Relaxed structures from a DFT study of gaseous MoI; name: molybdenum monoiodide

They can include metastable forms and fragments. An ion may have rearranged or come apart. Learned potentials proposed many of the starting structures.

The neutral form of MoI (1 I and 1 Mo atoms, sextet), relaxed in ωB97X-D3(BJ):
2
pbc="F F F"
Mo 1.294 0.069 0.127
I -1.294 -0.069 -0.127

The cation of MoI (1 I and 1 Mo atoms, charge +1, quintet), relaxed in ωB97X-D3(BJ):
2
pbc="F F F"
Mo 1.241 0.062 0.086
I -1.241 -0.062 -0.086

The anion of MoI (1 I and 1 Mo atoms, charge -1, septet), relaxed in ωB97X-D3(BJ):
2
pbc="F F F"
Mo 1.39 0.04 0.102
I -1.39 -0.04 -0.102
